Relaxed structures from a DFT study of interstitial H near the interface of HfO2/SiO2 on Si0.75Ge0.25(001) strained to Si

They can include metastable forms and reference structures, such as a clean host or a free molecule. Learned potentials proposed many of the starting structures, and made any amorphous part.

A periodic cell (Ge22H5Hf33O130Si100, net moment 1 μB), relaxed in r2SCAN:
290
Lattice="10.8885 0 0 0 10.8885 0 1.0626 -0.3853 38.1647" pbc="T T T"
O 2.914 2.706 0.03
O 8.317 8.137 0.128
Si 4.066 3.854 0.21
Si 9.487 9.268 0.195
Si 1.612 1.765 0.3
Si 2.003 7.042 0.297
Si 4.054 9.408 0.29
Si 8.995 3.536 0.446
Si 7.194 6.997 0.396
Si 7.429 1.744 0.481
H 0.383 4.346 0.735
Si 0.246 8.126 1.494
Ge 2.793 0.062 1.556
Si 8.541 0.063 1.627
Si 5.657 2.76 1.627
Ge 0.132 2.953 1.632
Si 3.081 5.491 1.642
Ge 5.596 8.214 1.631
Ge 8.27 5.382 1.726
Si 9.818 6.761 2.943
Si 4.283 1.358 2.954
Si 1.504 9.517 2.976
Ge 7.057 9.617 2.975
Si 9.788 1.371 3.125
Si 6.901 4.088 3.141
Ge 1.642 4.2 3.086
Si 4.345 6.817 3.097
Ge 8.425 8.143 4.343
Si 0.25 -0.007 4.44
Si 5.633 0.035 4.37
Ge 2.97 2.702 4.424
Si 8.355 2.731 4.418
Si 0.216 5.506 4.442
Si 2.915 8.202 4.365
Si 5.647 5.482 4.514
Si 6.991 1.373 5.746
Si 1.587 1.351 5.824
Si 4.28 4.113 5.81
Si 9.745 4.098 5.783
Si 7.051 6.828 5.823
Si 1.573 6.862 5.76
Si 4.296 9.545 5.764
Si 9.749 9.536 5.755
Ge 8.361 0.004 7.131
Si 2.976 0.031 7.173
Si 0.214 2.732 7.166
Ge 5.638 2.723 7.154
Ge 2.908 5.485 7.168
Si 8.42 5.475 7.174
Si 5.666 8.193 7.164
Ge 11.078 8.167 7.164
Si 9.742 1.367 8.528
Si 4.325 6.819 8.548
Si 4.304 1.373 8.583
Si 1.548 4.105 8.553
Ge 7.019 4.122 8.553
Si 9.734 6.809 8.594
Si 7.015 9.537 8.559
Ge 1.583 9.564 8.553
Si 5.697 0.029 9.933
Si 11.046 0.002 9.914
Si 2.957 2.793 9.901
Si 5.641 5.468 9.948
Si 11.1 5.452 9.948
Si 8.368 8.186 9.942
Ge 8.371 2.697 9.958
Ge 2.972 8.17 9.963
Si 1.561 1.398 11.136
Si 9.711 4.115 11.289
Si 1.568 6.802 11.332
Si 6.993 6.831 11.29
Si 4.381 9.563 11.291
Si 7.007 1.341 11.4
Si 4.317 4.112 11.36
Si 9.703 9.543 11.355
Ge 2.964 0.106 12.512
Ge 11.066 2.661 12.55
Si 2.982 5.529 12.708
Ge 8.339 5.474 12.697
Si 11.102 8.178 12.684
Si 8.342 -0.026 12.802
Si 5.666 2.728 12.766
Ge 5.689 8.191 12.752
Ge 1.57 4.07 13.894
Si 1.651 9.593 13.878
Si 4.293 1.328 14.082
Si 9.774 1.318 14.069
Si 9.749 6.846 14.083
Si 6.989 4.1 14.165
Si 4.242 6.909 14.188
Ge 7.039 9.522 14.355
Si 2.645 2.497 15.238
Si 10.924 5.209 15.24
Si 0.549 0.171 15.303
Si 8.715 2.965 15.326
Si 3.261 8.765 15.358
Si 5.058 10.413 15.407
Si 5.842 5.754 15.451
Si 8.256 7.829 15.63
O 1.574 1.369 15.749
O 9.821 4.098 15.806
O 7.066 6.745 15.892
H 0.803 5.82 16.346
O 3.072 3.297 16.584
O 8.176 2.189 16.661
O 11.187 10.237 16.707
H 5.295 -0.043 16.815
O 2.472 8.64 16.826
O 5.115 5.404 16.87
O 8.902 8.07 17.126
Si 1.274 9.354 17.682
O 6.474 3.544 18.048
Si 2.596 3.373 18.127
Si 7.859 2.709 18.161
O 1.07 3.965 18.234
O 10.033 5.9 18.162
Si 5.314 4.647 18.276
Si 9.787 7.489 18.364
O 11.22 8.242 18.384
O 9.227 3.458 18.655
O 2.687 1.895 18.75
O 3.828 4.216 18.797
Si 10.504 4.48 18.809
O 1.961 10.258 18.835
O 7.45 1.491 19.117
O 5.951 5.573 19.445
Si 2.064 0.748 19.684
O 9.002 7.729 19.792
O 0.562 1.268 20.045
O 6.663 10.063 20.136
Si 7.528 0.539 20.407
O 10.729 4.726 20.381
O 9.123 0.248 20.597
O 2.924 0.558 21.034
Si 6.386 5.181 20.959
Si 10.387 1.024 21.211
O 7.83 4.523 21.23
Si 9.194 7.983 21.386
Hf 5.996 8.792 21.467
O 5.282 4.149 21.586
O 6.382 6.653 21.665
O 10.364 8.946 21.743
O 7.069 1.206 21.797
O 3.248 5.747 21.815
Hf 9.714 4.455 21.985
O 4.145 8.22 22.034
O 10.027 2.408 22.055
O 9.32 6.572 22.238
O 7.854 8.564 22.212
O 2.85 3.13 22.317
Si 3.886 4.354 22.342
O 1.546 7.686 22.304
O 11.042 0.272 22.492
Si 3.01 7.174 22.522
O 5.388 10.268 22.729
Hf 3.145 1.022 22.943
O 11.29 4.805 23.3
Hf 0.691 9.224 23.28
O 2.582 9.943 23.444
Hf 7.578 6.627 23.489
Hf 6.575 0.84 23.687
O 4.9 1.948 23.736
O 1.587 1.804 23.888
O 3.837 4.589 24
O 6.466 4.998 23.97
Hf 10.431 1.529 24.112
O 8.856 4.853 24.104
O 8.405 1.97 24.157
O 3.343 7.196 24.198
O 5.876 7.606 24.194
Hf 1.843 3.818 24.326
Hf 4.435 9.183 24.279
O 11.459 7.817 24.813
Hf 10.426 6.021 24.887
O 8.727 7.442 24.942
O 10.631 10.59 24.886
O 6.216 10.137 25.043
Hf 5.035 5.912 25.135
O 3.712 0.326 25.208
Hf 7.499 3.595 25.163
O 10.995 3.063 25.41
O 1.376 5.469 25.62
O 6.577 1.66 25.697
Hf 4.538 2.188 25.872
O 2.713 2.999 26.051
O 5.584 4 26.08
Hf 2.152 7.305 26.162
O 3.711 8.761 26.181
O 6.696 6.26 26.473
O 3.755 6.012 26.659
O 8.598 9.757 26.675
O 9.787 5.983 26.761
Hf 6.813 -0.257 26.908
Hf 8.294 7.574 26.936
Hf 10.517 10.408 26.941
O 1.45 0.763 26.998
O 1.275 9.107 27.02
O 7.992 3.744 27.055
Hf 3.014 10.462 27.054
O 9.919 1.44 27.181
Hf 0.934 2.703 27.307
O 4.687 0.877 27.502
O 6.488 8.802 27.705
Hf 6.505 4.902 28.04
O 1.939 6.891 28.222
O 9.968 7.932 28.173
O 7.261 1.121 28.34
O 10.384 3.901 28.353
Hf 8.872 2.482 28.527
O 2.236 3.776 28.469
O 4.9 3.655 28.6
Hf 3.373 5.457 28.643
O 8.018 6.158 28.698
Hf 9.95 5.841 28.902
O 5.218 6.373 28.997
O 2.763 9.709 29.016
O 10.613 10.321 29.024
Hf 0.828 8.498 29.129
Hf 5.593 1.869 29.352
O 0.915 1.854 29.495
Hf 5.758 8.313 29.535
O 7.294 3.457 29.551
O 5.405 10.471 29.806
O 3.723 1.496 30.042
O 11.062 6.922 30.265
O 9.27 1.867 30.422
Hf 2.348 2.955 30.35
O 2.895 5.098 30.529
O 7.375 8.183 30.51
Hf 10.892 0.476 30.734
Hf 3.603 10.351 30.666
O 9.53 4.651 30.889
O 4.394 8.456 31.033
O 0.908 9.348 31.037
O 5.843 2.497 31.384
Hf 7.92 3.232 31.542
O 1.942 0.845 31.743
O 1.045 3.673 31.804
Si 10.566 4.486 32.11
Si 7.7 8.391 32.079
O 3.492 3.368 32.218
O 7.066 4.919 32.219
Hf 11.153 7.854 32.291
O 9.871 0.08 32.425
O 2.381 7.2 32.406
O 9.161 7.833 32.352
O 7.45 9.942 32.438
Hf 2.502 5.171 32.606
Si 4.825 2.593 32.66
O 7.794 1.693 32.775
O 11.222 5.798 32.775
O 3.206 9.828 32.844
O 6.488 7.581 32.897
O 4.258 1.108 33.029
Si 8.394 0.231 33.06
Si 2.744 0.467 33.132
O 4.712 5.932 33.08
Hf 4.043 7.94 33.103
O 9.742 3.565 33.206
Si 6.362 5.928 33.231
O 5.433 3.319 33.989
O 11.192 8.703 34.083
O 1.915 0.78 34.444
O 2.434 5.181 34.567
O 7.167 5.833 34.648
O 8.237 0.036 34.681
Si 9.957 3.41 34.869
O 3.408 7.597 34.962
O 11.491 2.875 35.205
O 8.776 2.466 35.413
O 9.607 4.89 35.404
O 9.255 7.45 35.388
O 3.473 2.552 35.462
Si 5.102 2.796 35.517
Si 10.754 8.118 35.513
O 6.168 1.551 35.638
Si 1.946 1.959 35.567
Si 8.472 6.048 35.604
Si 2.438 6.431 35.591
Si 7.775 1.207 35.694
O 11.817 6.955 35.877
O 5.457 3.787 36.768
O 10.814 9.194 36.762
O 1.866 1.25 37.022
O 2.862 5.859 37.054
O 7.859 5.983 37.108
O 8.059 0.712 37.198
H 5.754 9.601 37.243
H 10.543 3.571 37.287
O 4.026 7.898 37.992

A periodic cell (Ge22H5Hf33O130Si100, net moment 1 μB), relaxed in r2SCAN:
290
Lattice="10.8885 0 0 0 10.8885 0 1.0626 -0.3853 38.1647" pbc="T T T"
O 2.855 2.757 0.043
O 8.317 8.122 0.105
Si 9.473 9.265 0.219
Si 4.05 3.864 0.251
Si 4.075 9.387 0.302
Si 1.615 1.74 0.358
Si 7.204 6.98 0.42
Si 2 7.072 0.357
Si 7.496 1.802 0.508
Si 9.135 3.562 0.506
Si 0.237 8.145 1.529
Ge 2.838 0.053 1.566
Si 8.514 0.051 1.639
Si 5.678 2.778 1.623
Ge 5.593 8.181 1.647
Ge 8.301 5.388 1.746
Si 3.072 5.501 1.664
Ge 0.073 2.752 1.77
Si 4.299 1.38 2.955
Ge 1.555 4.207 3.018
Si 9.805 6.786 2.979
Si 1.522 9.525 2.993
Ge 7.026 9.616 2.985
Si 4.34 6.809 3.128
Si 9.769 1.29 3.179
Si 6.913 4.093 3.15
Si 5.617 0.045 4.382
Ge 2.935 2.734 4.37
Si 8.348 2.709 4.42
Si 0.199 5.508 4.447
Si 2.912 8.198 4.376
Ge 8.405 8.158 4.36
Si 0.26 -0.041 4.476
Si 5.652 5.478 4.522
Si 1.589 1.368 5.813
Si 6.981 1.371 5.758
Si 4.261 4.108 5.792
Si 9.73 4.091 5.783
Si 7.041 6.832 5.834
Si 1.568 6.854 5.763
Si 4.285 9.55 5.774
Si 9.746 9.52 5.78
Ge 8.359 0.004 7.137
Ge 5.615 2.718 7.145
Si 2.968 0.045 7.167
Si 0.208 2.732 7.159
Ge 2.908 5.482 7.164
Si 8.411 5.474 7.17
Ge 11.071 8.149 7.174
Si 5.657 8.195 7.166
Si 9.738 1.37 8.527
Si 1.542 4.105 8.548
Ge 7 4.122 8.542
Si 4.318 6.82 8.546
Ge 1.572 9.569 8.545
Si 4.295 1.372 8.587
Si 9.725 6.798 8.6
Si 7.009 9.537 8.561
Si 5.692 0.029 9.931
Si 11.037 0.003 9.909
Ge 8.36 2.699 9.947
Si 2.949 2.793 9.897
Si 11.096 5.448 9.947
Si 5.633 5.471 9.943
Si 8.362 8.184 9.94
Ge 2.965 8.174 9.955
Si 1.554 1.396 11.131
Si 9.703 4.112 11.283
Si 1.562 6.805 11.327
Si 6.986 6.83 11.287
Si 4.375 9.561 11.287
Si 7.003 1.342 11.395
Si 4.31 4.114 11.355
Si 9.696 9.544 11.351
Ge 2.958 0.105 12.507
Ge 11.057 2.658 12.544
Si 2.978 5.532 12.702
Ge 8.335 5.474 12.69
Ge 5.683 8.189 12.748
Si 11.096 8.179 12.68
Si 8.338 -0.025 12.797
Si 5.661 2.729 12.759
Ge 1.564 4.069 13.885
Si 1.645 9.594 13.877
Si 4.288 1.328 14.075
Si 9.77 1.317 14.066
Si 9.744 6.846 14.077
Si 6.985 4.101 14.157
Si 4.237 6.908 14.186
Ge 7.035 9.522 14.35
Si 2.642 2.498 15.229
Si 10.919 5.208 15.232
Si 0.547 0.174 15.302
Si 8.712 2.968 15.318
Si 5.841 5.754 15.445
Si 3.258 8.766 15.354
Si 5.053 10.415 15.401
Si 8.253 7.829 15.625
O 1.571 1.373 15.75
O 9.817 4.098 15.808
O 7.063 6.746 15.895
H 0.798 5.818 16.339
O 3.072 3.298 16.578
O 8.171 2.194 16.658
O 11.188 10.244 16.713
H 5.29 -0.042 16.81
O 2.474 8.644 16.829
O 5.12 5.399 16.869
O 8.9 8.067 17.125
Si 1.275 9.357 17.681
Si 2.598 3.37 18.119
O 6.473 3.539 18.067
Si 7.86 2.707 18.157
O 1.071 3.96 18.237
O 10.037 5.898 18.165
Si 5.313 4.645 18.274
Si 9.789 7.489 18.359
O 11.219 8.244 18.386
O 2.694 1.893 18.746
O 9.226 3.455 18.66
O 3.826 4.215 18.796
Si 10.505 4.476 18.804
O 1.96 10.255 18.846
O 7.46 1.484 19.113
O 5.944 5.572 19.449
Si 2.072 0.749 19.683
O 9.007 7.722 19.794
O 0.572 1.277 20.049
O 6.674 10.056 20.132
Si 7.54 0.532 20.4
O 10.729 4.72 20.38
O 9.136 0.24 20.591
O 2.929 0.566 21.038
Si 6.38 5.175 20.959
Si 10.393 1.022 21.206
O 7.826 4.523 21.242
Si 9.195 7.976 21.385
Hf 5.997 8.783 21.454
O 5.279 4.141 21.592
O 6.372 6.643 21.674
O 7.087 1.196 21.795
O 3.248 5.742 21.831
O 10.358 8.945 21.753
Hf 9.715 4.452 21.979
O 4.145 8.218 22.049
O 10.026 2.403 22.056
O 9.326 6.567 22.245
O 7.85 8.549 22.209
O 2.841 3.132 22.328
O 1.545 7.685 22.31
Si 3.886 4.348 22.351
O 11.047 0.272 22.491
Si 3.008 7.172 22.53
O 5.412 10.249 22.724
Hf 3.145 1.028 22.949
O 11.283 4.8 23.307
Hf 0.691 9.226 23.278
O 2.583 9.946 23.445
Hf 7.575 6.619 23.484
Hf 6.587 0.832 23.68
O 4.918 1.943 23.72
O 1.582 1.806 23.903
O 3.842 4.575 24.015
O 6.459 4.991 23.984
Hf 10.428 1.532 24.102
O 8.849 4.851 24.114
O 8.404 1.975 24.164
O 3.336 7.191 24.207
O 5.875 7.596 24.202
Hf 1.841 3.817 24.331
Hf 4.435 9.182 24.275
O 11.449 7.821 24.816
Hf 10.419 6.019 24.886
O 8.718 7.44 24.944
O 10.63 10.598 24.893
Hf 5.035 5.914 25.137
O 6.207 10.131 25.05
O 3.709 0.33 25.208
Hf 7.491 3.59 25.168
O 10.982 3.068 25.416
O 1.367 5.474 25.625
O 6.57 1.66 25.702
Hf 4.519 2.194 25.846
O 2.693 3.02 26.082
O 5.579 4.01 26.113
Hf 2.135 7.319 26.157
O 3.703 8.758 26.184
O 6.686 6.272 26.488
O 3.742 6.014 26.66
O 8.594 9.763 26.684
O 9.783 5.989 26.769
Hf 6.792 -0.25 26.906
Hf 8.288 7.583 26.934
Hf 10.51 10.417 26.94
O 1.446 0.774 27.025
O 1.262 9.114 27.027
Hf 3.022 10.474 27.044
O 7.987 3.748 27.065
O 9.919 1.45 27.196
Hf 0.921 2.712 27.297
O 4.695 0.896 27.515
O 6.502 8.798 27.719
Hf 6.499 4.907 28.042
O 1.921 6.889 28.223
O 9.962 7.932 28.191
O 7.258 1.12 28.357
O 10.375 3.905 28.374
Hf 8.859 2.487 28.526
O 2.206 3.792 28.503
Hf 3.377 5.461 28.601
O 4.866 3.702 28.656
O 8.013 6.155 28.711
Hf 9.945 5.851 28.902
O 5.199 6.393 28.998
O 2.751 9.698 29.022
O 10.602 10.324 29.04
Hf 0.822 8.503 29.13
Hf 5.578 1.878 29.328
O 0.913 1.847 29.527
Hf 5.75 8.322 29.528
O 7.277 3.458 29.557
O 5.385 10.461 29.815
O 3.716 1.488 30.058
Hf 2.342 2.936 30.342
O 11.06 6.931 30.29
O 9.264 1.881 30.434
O 2.89 5.161 30.535
O 7.353 8.187 30.532
Hf 10.87 0.476 30.744
Hf 3.582 10.347 30.662
O 9.52 4.67 30.925
O 4.381 8.448 31.055
O 0.909 9.356 31.055
O 5.828 2.51 31.395
Hf 7.909 3.236 31.536
O 1.934 0.855 31.775
O 1.056 3.71 31.788
Si 10.569 4.5 32.13
Si 7.679 8.396 32.096
O 3.487 3.404 32.239
O 7.043 4.921 32.23
Hf 11.126 7.877 32.297
O 9.844 0.075 32.435
O 9.136 7.825 32.37
Hf 2.514 5.231 32.473
O 2.378 7.239 32.469
O 7.425 9.941 32.474
Si 4.823 2.619 32.673
O 7.783 1.705 32.781
O 11.261 5.804 32.8
O 6.458 7.583 32.917
O 3.233 9.85 32.865
Si 8.372 0.24 33.08
O 4.247 1.151 33.084
O 4.686 5.937 33.095
Hf 4.081 7.977 33.097
Si 2.749 0.483 33.151
O 9.767 3.571 33.229
Si 6.346 5.923 33.248
O 5.409 3.344 34.021
O 11.147 8.748 34.081
O 1.938 0.77 34.483
O 8.214 0.059 34.703
O 2.501 5.162 34.662
O 7.153 5.832 34.661
Si 9.947 3.423 34.893
O 3.427 7.62 34.978
H 2.873 4.367 35.099
O 11.489 2.878 35.227
O 8.751 2.493 35.412
O 9.609 4.906 35.419
O 9.231 7.458 35.388
O 3.403 2.688 35.47
Si 5.097 2.812 35.549
Si 10.717 8.148 35.509
Si 1.918 1.934 35.612
Si 8.457 6.052 35.627
Si 7.765 1.227 35.727
O 6.143 1.559 35.665
Si 2.446 6.538 35.664
O 11.796 6.959 35.788
O 5.423 3.808 36.789
O 10.822 9.184 36.774
O 1.886 1.229 37.053
O 2.81 5.891 37.093
O 7.847 5.977 37.123
O 8.085 0.767 37.225
H 5.777 9.568 37.248
H 10.68 3.619 37.346
O 4.017 7.904 37.982

A periodic cell (Ge22H5Hf33O130Si100, charge -1), relaxed in r2SCAN:
290
Lattice="10.8885 0 0 0 10.8885 0 1.0626 -0.3853 38.1647" pbc="T T T"
O 2.745 2.826 0.243
Si 4.056 3.791 0.197
O 8.315 8.154 0.161
Si 9.47 9.302 0.221
Si 1.527 1.768 0.28
Si 2.013 7.066 0.298
Si 4.075 9.408 0.284
Si 7.202 7.003 0.419
Si 7.566 1.799 0.505
Si 9.152 3.599 0.508
Ge 2.797 0.073 1.509
Si 0.251 8.148 1.5
Si 5.685 2.733 1.593
Si 3.109 5.498 1.605
Ge 5.586 8.201 1.648
Si 8.533 0.058 1.694
Ge 8.293 5.404 1.747
Ge 10.936 2.745 1.787
Si 4.287 1.359 2.928
Ge 1.573 4.215 2.97
Si 9.811 6.798 2.963
Si 1.522 9.532 2.968
Ge 7.02 9.618 2.995
Si 6.907 4.075 3.125
Si 4.332 6.806 3.106
Si 9.772 1.302 3.223
Ge 2.937 2.74 4.344
Si 5.6 0.04 4.383
Si 8.338 2.721 4.446
Si 0.212 5.503 4.421
Si 2.911 8.202 4.368
Ge 8.408 8.161 4.359
Si 0.274 -0.044 4.489
Si 5.65 5.468 4.507
Si 1.602 1.376 5.809
Si 6.965 1.371 5.762
Si 4.257 4.105 5.782
Si 9.74 4.103 5.781
Si 7.043 6.825 5.823
Si 1.563 6.855 5.752
Si 4.283 9.543 5.777
Si 9.744 9.524 5.784
Ge 8.353 0.007 7.141
Si 2.971 0.045 7.174
Si 0.212 2.735 7.161
Ge 5.606 2.723 7.152
Ge 2.905 5.484 7.159
Si 8.413 5.475 7.175
Ge 11.07 8.147 7.176
Si 5.658 8.19 7.169
Si 9.736 1.374 8.528
Ge 7 4.123 8.544
Si 4.315 6.818 8.548
Ge 1.569 9.57 8.546
Si 4.293 1.373 8.597
Si 1.543 4.108 8.552
Si 9.723 6.801 8.607
Si 7.008 9.536 8.566
Si 5.691 0.029 9.94
Si 11.035 0.004 9.915
Si 2.945 2.796 9.908
Ge 8.358 2.702 9.954
Si 11.095 5.448 9.956
Si 5.631 5.47 9.95
Ge 2.962 8.177 9.959
Si 8.36 8.186 9.95
Si 1.55 1.398 11.14
Si 9.7 4.114 11.292
Si 1.561 6.808 11.333
Si 6.983 6.831 11.296
Si 4.371 9.563 11.295
Si 7.002 1.344 11.403
Si 4.308 4.115 11.365
Si 9.694 9.546 11.36
Ge 2.955 0.108 12.517
Ge 11.053 2.66 12.556
Si 2.975 5.534 12.712
Ge 8.331 5.475 12.702
Si 11.094 8.181 12.689
Si 8.335 -0.023 12.807
Si 5.659 2.731 12.77
Ge 5.679 8.191 12.757
Ge 1.56 4.072 13.896
Si 1.643 9.596 13.885
Si 4.284 1.331 14.087
Si 9.765 1.319 14.078
Si 9.741 6.848 14.087
Si 6.981 4.101 14.172
Si 4.234 6.91 14.197
Ge 7.032 9.522 14.359
Si 2.638 2.503 15.243
Si 10.916 5.211 15.245
Si 0.542 0.175 15.311
Si 8.707 2.967 15.335
Si 3.254 8.769 15.365
Si 5.051 10.417 15.412
Si 5.835 5.757 15.46
Si 8.251 7.831 15.636
O 1.567 1.374 15.755
O 9.814 4.1 15.811
O 7.061 6.748 15.899
H 0.797 5.818 16.351
O 3.063 3.304 16.59
O 8.172 2.192 16.673
O 11.183 10.243 16.717
H 5.289 -0.042 16.82
O 2.469 8.648 16.835
O 5.11 5.41 16.881
O 8.899 8.073 17.131
Si 1.27 9.362 17.692
Si 2.592 3.378 18.136
O 6.474 3.554 18.054
Si 7.856 2.716 18.173
O 1.067 3.973 18.246
O 10.03 5.905 18.17
Si 5.313 4.655 18.288
Si 9.783 7.495 18.373
O 11.217 8.245 18.389
O 9.226 3.462 18.662
O 2.685 1.898 18.752
O 3.826 4.218 18.803
Si 10.501 4.487 18.825
O 1.957 10.265 18.845
O 7.441 1.498 19.127
O 5.947 5.581 19.455
Si 2.063 0.755 19.697
O 8.998 7.741 19.797
O 0.56 1.278 20.049
O 6.66 10.071 20.148
Si 7.527 0.545 20.418
O 10.726 4.736 20.393
O 9.125 0.26 20.595
O 2.924 0.568 21.043
Si 6.388 5.195 20.972
Si 10.386 1.035 21.218
O 7.83 4.53 21.232
Si 9.193 7.996 21.394
Hf 5.992 8.806 21.491
O 5.282 4.164 21.598
O 6.39 6.668 21.671
O 10.37 8.954 21.741
O 7.073 1.213 21.807
O 3.248 5.758 21.826
Hf 9.712 4.466 22.005
O 4.139 8.228 22.015
O 10.026 2.42 22.058
O 9.316 6.583 22.24
O 7.859 8.582 22.223
O 2.855 3.139 22.327
O 1.544 7.692 22.315
Si 3.886 4.367 22.358
O 11.041 0.281 22.494
Si 3.012 7.188 22.53
O 5.378 10.287 22.743
Hf 3.151 1.031 22.959
O 11.29 4.815 23.309
Hf 0.689 9.233 23.289
Hf 7.581 6.647 23.505
O 2.58 9.95 23.45
Hf 6.579 0.855 23.702
O 4.904 1.965 23.742
O 1.588 1.811 23.891
O 3.835 4.606 24.012
O 6.47 5.017 23.979
Hf 10.432 1.541 24.123
O 8.858 4.869 24.109
O 8.407 1.989 24.162
O 3.35 7.217 24.204
O 5.876 7.628 24.194
Hf 1.842 3.827 24.342
Hf 4.433 9.208 24.305
O 11.461 7.828 24.824
Hf 10.426 6.034 24.905
O 10.626 10.596 24.878
O 8.73 7.459 24.951
Hf 5.039 5.927 25.15
O 6.227 10.153 25.051
O 3.722 0.331 25.206
Hf 7.496 3.612 25.181
O 10.996 3.071 25.416
O 1.379 5.482 25.63
O 6.584 1.678 25.702
Hf 4.54 2.197 25.881
O 2.717 3.006 26.056
O 5.58 4.01 26.081
Hf 2.163 7.315 26.177
O 3.723 8.776 26.201
O 6.693 6.275 26.484
O 3.763 6.022 26.671
O 8.6 9.768 26.68
O 9.772 5.987 26.767
Hf 6.818 -0.241 26.924
Hf 10.522 10.419 26.938
O 1.454 0.769 26.977
Hf 8.294 7.591 26.955
O 1.288 9.116 27.025
O 7.985 3.768 27.071
Hf 3.015 10.47 27.089
O 9.912 1.448 27.187
Hf 0.938 2.711 27.332
O 4.698 0.885 27.499
O 6.49 8.827 27.731
Hf 6.507 4.927 28.069
O 1.967 6.914 28.232
O 9.97 7.935 28.171
O 7.267 1.137 28.345
O 10.384 3.916 28.344
Hf 8.873 2.501 28.545
O 2.236 3.809 28.467
O 4.902 3.692 28.617
Hf 3.39 5.474 28.676
O 8.007 6.194 28.716
Hf 9.939 5.845 28.92
O 5.225 6.414 29.028
O 2.78 9.753 29.045
O 10.624 10.316 28.996
Hf 0.837 8.497 29.133
O 0.916 1.874 29.445
Hf 5.597 1.883 29.366
O 7.292 3.465 29.57
Hf 5.765 8.363 29.576
O 5.416 10.516 29.828
O 3.705 1.523 30.006
O 11.064 6.915 30.254
O 9.286 1.875 30.423
Hf 2.337 2.973 30.35
O 2.897 5.096 30.547
O 7.39 8.272 30.543
Hf 10.893 0.472 30.696
Hf 3.618 10.405 30.721
O 9.507 4.666 30.856
O 0.897 9.327 31.018
O 4.415 8.523 31.088
O 5.861 2.423 31.389
Hf 7.914 3.195 31.594
O 1.868 0.843 31.718
O 1.024 3.671 31.798
Si 10.551 4.512 32.074
Si 7.697 8.366 32.131
O 3.506 3.326 32.208
O 9.88 -0.034 32.326
O 7.002 4.842 32.294
Hf 11.147 7.857 32.304
O 2.38 7.169 32.386
O 9.15 7.767 32.364
O 7.458 9.883 32.618
Si 4.802 2.467 32.653
Hf 2.523 5.133 32.658
O 11.209 5.81 32.745
O 4.185 0.945 32.787
O 7.872 1.628 32.776
O 6.455 7.526 32.865
O 3.022 9.769 32.879
Si 8.48 0.177 33.098
Si 2.639 0.435 33.126
Hf 3.986 7.944 33.133
O 9.691 3.625 33.171
O 4.663 5.904 33.155
Si 6.315 5.898 33.273
O 5.39 2.959 34.043
O 11.155 8.711 34.096
O 1.913 0.891 34.443
O 2.285 5.309 34.568
O 8.599 0.043 34.712
O 7.122 5.87 34.687
Si 9.974 3.515 34.837
O 3.344 7.655 34.993
O 11.492 3.019 35.129
O 3.31 2.93 35.386
O 9.6 4.991 35.363
O 9.184 7.532 35.423
Si 1.943 2.136 35.531
O 8.916 2.525 35.463
Si 10.688 8.19 35.546
O 6.497 1.471 35.611
Si 5.013 2.347 35.598
Si 8.438 6.102 35.618
Si 2.355 6.508 35.629
Si 8.036 1.187 35.722
H 4.394 1.041 36.005
O 11.752 7.048 35.974
O 5.451 3.482 36.776
O 10.753 9.273 36.791
O 1.821 1.389 36.99
O 2.804 5.893 37.068
O 7.857 5.998 37.133
O 8.389 0.696 37.224
H 5.814 9.592 37.255
H 10.736 3.641 37.359
O 4.042 7.907 37.974
